Relaxed surfaces of LiLaW2O8 (P-1)

Miller indices refer to the conventional cell with roughly a = 7.3 Å, b = 7.5 Å, c = 7.6 Å, alpha = 113.7°, beta = 115.7°, gamma = 91.3°. A slab's termination, or an adsorbate's site, needn't be the most stable one. Unless it was free, the lattice is the bulk crystal's, which may come from another functional.

A (100) slab with H added as an adsorbate (HLa4Li4O32W8, net moment 1 μB), relaxed in r2SCAN with the first 34 atoms held:
49
Lattice="7.4012 0 0 -3.114 6.9311 0 0 0 27.6656" pbc="T T F"
O 5.464 0.637 6.674
O 0.969 5.226 7.228
O 3.746 5.077 7.274
O -0.91 3.348 7.494
La 4.263 2.617 7.652
W 2.502 6.262 7.864
O 1.811 2.67 7.978
Li -2.241 6.007 8.316
W 0.536 3.817 8.426
O 4.056 0.521 8.819
O 6.767 0.082 9.085
O -0.846 5.381 9.383
O 1.749 5.106 9.529
O 4.661 3.387 9.826
O -0.024 3.088 10.104
W 0.357 6.653 10.392
O 2.199 0.861 10.808
W -1.594 4.197 11.015
Li 2.905 4.444 10.95
La -0.219 0.963 11.378
O 4.863 0.123 11.482
O 4.617 5.444 11.484
O -0.081 5.28 11.733
O 5.869 2.997 12.335
O 2.451 4.006 12.831
O 0.999 1.723 13.432
O 3.702 1.559 13.681
O 3.456 6.88 13.684
La 1.137 6.04 13.787
Li 5.414 2.559 14.216
W 2.512 2.806 14.151
O -1.281 6.142 14.357
W 0.561 0.35 14.773
O 0.942 3.915 15.062
O 3.671 3.621 15.319
O 6.557 1.86 15.692
O 1.759 1.638 15.786
O 1.274 6.731 16.267
O 4.252 6.491 16.353
H 0.979 5.931 16.726
W 0.433 3.164 16.762
Li 3.137 1.142 16.945
O -0.798 4.405 17.153
W 5.949 0.735 17.409
La 4.185 4.336 17.505
O 1.896 3.659 17.644
O 4.616 1.977 17.81
O -0.016 1.84 18.047
O 2.935 6.294 18.519

A (100) slab with H added as an adsorbate (HLa4Li4O32W8, net moment 1 μB), relaxed in r2SCAN with the first 34 atoms held:
49
Lattice="7.4012 0 0 -3.114 6.9311 0 0 0 27.6656" pbc="T T F"
O 5.464 0.637 6.674
O 0.969 5.226 7.228
O 3.746 5.077 7.274
O -0.91 3.348 7.494
La 4.263 2.617 7.652
W 2.502 6.262 7.864
O 1.811 2.67 7.978
Li -2.241 6.007 8.316
W 0.536 3.817 8.426
O 4.056 0.521 8.819
O 6.767 0.082 9.085
O -0.846 5.381 9.383
O 1.749 5.106 9.529
O 4.661 3.387 9.826
O -0.024 3.088 10.104
W 0.357 6.653 10.392
O 2.199 0.861 10.808
W -1.594 4.197 11.015
Li 2.905 4.444 10.95
La -0.219 0.963 11.378
O 4.863 0.123 11.482
O 4.617 5.444 11.484
O -0.081 5.28 11.733
O 5.869 2.997 12.335
O 2.451 4.006 12.831
O 0.999 1.723 13.432
O 3.702 1.559 13.681
O 3.456 6.88 13.684
La 1.137 6.04 13.787
Li 5.414 2.559 14.216
W 2.512 2.806 14.151
O -1.281 6.142 14.357
W 0.561 0.35 14.773
O 0.942 3.915 15.062
O 3.694 3.599 15.343
O 1.739 1.646 15.8
O 6.548 1.869 15.788
O 1.384 6.77 16.142
O 4.154 6.445 16.339
W 0.386 3.197 16.686
Li 3.128 0.992 16.841
O -0.893 4.317 17.177
W 5.747 0.56 17.266
La 4.054 4.278 17.487
O 1.793 3.56 17.737
O 4.558 1.864 17.845
O -0.059 1.746 18.077
O 2.861 6.295 18.551
H 0.363 1.697 18.936

A (100) slab with H added as an adsorbate (HLa4Li4O32W8, net moment 1 μB), relaxed in HSE06+D4 with the first 34 atoms held:
49
Lattice="7.4012 0 0 -3.114 6.9311 0 0 0 27.6656" pbc="T T F"
O 5.464 0.637 6.674
O 0.969 5.226 7.228
O 3.746 5.077 7.274
O -0.91 3.348 7.494
La 4.263 2.617 7.652
W 2.502 6.262 7.864
O 1.811 2.67 7.978
Li -2.241 6.007 8.316
W 0.536 3.817 8.426
O 4.056 0.521 8.819
O 6.767 0.082 9.085
O -0.846 5.381 9.383
O 1.749 5.106 9.529
O 4.661 3.387 9.826
O -0.024 3.088 10.104
W 0.357 6.653 10.392
O 2.199 0.861 10.808
W -1.594 4.197 11.015
Li 2.905 4.444 10.95
La -0.219 0.963 11.378
O 4.863 0.123 11.482
O 4.617 5.444 11.484
O -0.081 5.28 11.733
O 5.869 2.997 12.335
O 2.451 4.006 12.831
O 0.999 1.723 13.432
O 3.702 1.559 13.681
O 3.456 6.88 13.684
La 1.137 6.04 13.787
Li 5.414 2.559 14.216
W 2.512 2.806 14.151
O -1.281 6.142 14.357
W 0.561 0.35 14.773
O 0.942 3.915 15.062
O 3.664 3.618 15.307
O -0.829 1.852 15.668
O 1.76 1.637 15.775
O 1.261 6.734 16.248
O 4.268 6.484 16.333
H 0.966 5.947 16.72
W 0.433 3.16 16.753
Li 3.155 1.16 16.904
O -0.796 4.384 17.139
W 5.941 0.735 17.369
La 4.176 4.337 17.474
O 1.888 3.671 17.617
O 4.622 1.993 17.758
O -0.008 1.844 18.013
O 2.939 6.294 18.467
